Relaxed surfaces of AsGaSi (P212121)

Miller indices refer to the conventional cell with roughly a = 5.9 Å, b = 5.9 Å, c = 6.9 Å. A slab's termination, or an adsorbate's site, needn't be the most stable one. Unless it was free, the lattice is the bulk crystal's, which may come from another functional.

A (101) slab (12 As, 12 Ga and 12 Si atoms), relaxed in r2SCAN with the first 14 atoms held:
36
Lattice="5.7624 0 0 0 9.2587 0 0 0 26.8429" pbc="T T F"
Ga 2.277 4.635 10.794
Ga 3.485 8.677 11.51
Ga 0.604 1.442 11.972
As 2.391 3.094 12.747
Ga 5.158 5.485 12.688
Si 4.783 3.09 12.929
Si 3.86 8.91 13.905
As 0.49 9.088 13.866
Si 0.979 6.746 14.117
As 3.371 6.568 14.155
Si 1.902 3.307 15.093
Ga 2.277 0.912 15.333
As 5.273 3.304 15.274
Ga 3.485 4.955 16.049
Ga 0.357 4.876 6.998
Ga 3.063 4.473 7.264
As 2.375 6.964 8.045
Si 4.742 6.658 8.362
Ga 5.314 8.988 8.502
As 0.511 3.552 9.256
Si 3.92 3.395 9.449
As 3.404 1.073 9.519
Si 1.052 1.272 9.603
Si 1.98 6.987 10.411
As 5.334 7.035 10.689
Ga 0.561 7.1 16.463
Ga 5.224 1.854 17.448
As 2.37 8.751 17.465
Si 4.784 8.704 17.585
Si 1.646 3.052 17.678
As 0.744 5.309 18.192
Si 4.165 5.028 18.36
As 3.556 2.845 19.06
Si 1.402 7.415 19.281
Ga 3.688 6.937 19.71
As 5.32 8.676 20.001

A (001) slab (8 As, 8 Ga and 8 Si atoms), relaxed in r2SCAN:
24
Lattice="5.7624 0 0 0 5.8704 0 0 0 26.538" pbc="T T F"
As 3.17 2.207 6.766
Si 0.706 2.051 6.968
Ga 3.033 0.23 8.172
Si 3.573 3.714 8.546
Ga 0.363 0.226 8.629
As 0.218 3.593 8.776
Ga 2.124 3.338 10.454
As 2.447 0.887 10.617
Si 4.855 0.737 10.746
Si 1.884 4.998 12.187
Ga 5.202 2.436 12.442
As 5.26 4.914 12.377
Ga 3.442 5.371 14.096
As 3.384 1.979 14.161
Si 0.997 2.062 14.351
Si 3.789 3.673 15.792
As 0.434 3.822 15.921
Ga 0.758 0.403 16.084
As 2.663 0.658 17.762
Ga 2.518 3.161 17.909
Si 5.07 0.779 17.992
Ga 5.61 3.166 18.366
Si 2.176 4.986 19.57
As 5.473 5.143 19.772
